Relaxed crystal structures

Ba2MnSi2O7Cl (P4bm), relaxed in HSE06:
{"group": "P4bm", "cell": {"a": 8.5, "c": 5.442}, "sites": [["Ba", "4c", 0.1703, 0.6703, 0], ["Mn", "2a", 0, 0, 0.3788], ["Si", "4c", 0.3701, 0.8701, 0.4772], ["O", "2b", 0.5, 0, 0.3686], ["O", "4c", 0.3701, 0.8701, 0.7694], ["O", "8d", 0.0794, 0.2066, 0.3428], ["Cl", "2a", 0, 0, 0.8522]]}

Ba2GaSi2O7Cl (P4bm), relaxed in HSE06:
{"group": "P4bm", "cell": {"a": 8.496, "c": 5.427}, "sites": [["Ba", "4c", 0.1695, 0.6695, 0], ["Ga", "2a", 0, 0, 0.4053], ["Si", "4c", 0.3693, 0.8693, 0.4693], ["O", "2b", 0.5, 0, 0.3641], ["O", "4c", 0.3682, 0.8682, 0.7628], ["O", "8d", 0.0785, 0.2063, 0.3341], ["Cl", "2a", 0, 0, 0.8322]]}

Ba2ScSi2O7Br (P4bm), relaxed in HSE06:
{"group": "P4bm", "cell": {"a": 8.814, "c": 5.416}, "sites": [["Ba", "4c", 0.1672, 0.6672, 0], ["Sc", "2a", 0, 0, 0.3622], ["Si", "4c", 0.3735, 0.8735, 0.4635], ["O", "2b", 0.5, 0, 0.3598], ["O", "4c", 0.3704, 0.8704, 0.7584], ["O", "8d", 0.0746, 0.2166, 0.3295], ["Br", "2a", 0, 0, 0.8495]]}

Ba2MnSi2O7I (P4bm), relaxed in HSE06:
{"group": "P4bm", "cell": {"a": 8.562, "c": 5.67}, "sites": [["Ba", "4c", 0.1648, 0.6648, 0], ["Mn", "2a", 0, 0, 0.3452], ["Si", "4c", 0.3696, 0.8696, 0.4586], ["O", "2b", 0.5, 0, 0.3558], ["O", "4c", 0.3685, 0.8685, 0.7394], ["O", "8d", 0.079, 0.2083, 0.3227], ["I", "2a", 0, 0, 0.8268]]}

Ba2AlSi2O7Cl (P4bm), relaxed in HSE06:
{"group": "P4bm", "cell": {"a": 8.401, "c": 5.41}, "sites": [["Ba", "4c", 0.1691, 0.6691, 0], ["Al", "2a", 0, 0, 0.4003], ["Si", "4c", 0.368, 0.868, 0.473], ["O", "2b", 0.5, 0, 0.3647], ["O", "4c", 0.3694, 0.8694, 0.7677], ["O", "8d", 0.0793, 0.2012, 0.3443], ["Cl", "2a", 0, 0, 0.8295]]}

Pb2TiSi2O8 (P4bm), relaxed in r2SCAN:
{"group": "P4bm", "cell": {"a": 8.52, "c": 5.09}, "sites": [["Pb", "4c", 0.1959, 0.6959, 0], ["Ti", "2a", 0, 0, 0.4374], ["Si", "4c", 0.3698, 0.8698, 0.469], ["O", "2b", 0.5, 0, 0.3764], ["O", "4c", 0.3608, 0.8608, 0.7813], ["O", "8d", 0.0846, 0.2048, 0.324], ["O", "2a", 0, 0, 0.7671]]}

Pb2MnSi2O7Cl (P4bm), relaxed in HSE06:
{"group": "P4bm", "cell": {"a": 8.47, "c": 5.388}, "sites": [["Pb", "4c", 0.1986, 0.6986, 0], ["Mn", "2a", 0, 0, 0.3597], ["Si", "4c", 0.3677, 0.8677, 0.4681], ["O", "2b", 0.5, 0, 0.3894], ["O", "4c", 0.3547, 0.8547, 0.7619], ["O", "8d", 0.086, 0.2046, 0.3214], ["Cl", "2a", 0, 0, 0.8377]]}

Pb2MnSi2O7Br (P4bm), relaxed in HSE06:
{"group": "P4bm", "cell": {"a": 8.488, "c": 5.502}, "sites": [["Pb", "4c", 0.2005, 0.7005, 0], ["Mn", "2a", 0, 0, 0.3509], ["Si", "4c", 0.3675, 0.8675, 0.4648], ["O", "2b", 0.5, 0, 0.3914], ["O", "4c", 0.3525, 0.8525, 0.7523], ["O", "8d", 0.0853, 0.2054, 0.3185], ["Br", "2a", 0, 0, 0.8349]]}

Pb2NiSi2O7Br (P4bm), relaxed in HSE06:
{"group": "P4bm", "cell": {"a": 8.362, "c": 5.429}, "sites": [["Pb", "4c", 0.192, 0.692, 0], ["Ni", "2a", 0, 0, 0.3553], ["Si", "4c", 0.3656, 0.8656, 0.4667], ["O", "2b", 0.5, 0, 0.3883], ["O", "4c", 0.3529, 0.8529, 0.7578], ["O", "8d", 0.0881, 0.2016, 0.3147], ["Br", "2a", 0, 0, 0.8178]]}

Pb2CuSi2O7Cl (P4bm), relaxed in HSE06:
{"group": "P4bm", "cell": {"a": 8.26, "c": 5.568}, "sites": [["Pb", "4c", 0.1937, 0.6937, 0], ["Cu", "2a", 0, 0, 0.3634], ["Si", "4c", 0.3647, 0.8647, 0.4778], ["O", "2b", 0.5, 0, 0.3989], ["O", "4c", 0.3533, 0.8533, 0.7618], ["O", "8d", 0.0912, 0.1996, 0.326], ["Cl", "2a", 0, 0, 0.8492]]}
